Relaxed structures from a DFT study of TaO2 (I41/a)

They can include metastable forms and reference structures, such as a clean host or a free molecule. Learned potentials proposed many of the starting structures, and made any amorphous part.

A crystal (TaO2), relaxed in rev-vdW-DF2:
{"group": "I4_1/a", "origin": 2, "cell": {"a": 13.728, "c": 6.01}, "sites": [["O", "16f", 0.013, 0.1274, 0.982], ["O", "16f", 0.0281, 0.1231, 0.5075], ["O", "16f", 0.1245, 0.4758, 0.7499], ["O", "16f", 0.1259, 0.4881, 0.2545], ["Ta", "16f", 0.1138, 0.3774, 0.4747], ["Ta", "16f", 0.1246, 0.1182, 0.2241]]}

A crystal (TaO2), relaxed in rev-vdW-DF2:
{"group": "P4_2/mnm", "cell": {"a": 4.968, "c": 2.878}, "sites": [["O", "4f", 0.2131, 0.2131, 0], ["Ta", "2b", 0, 0, 0.5]]}
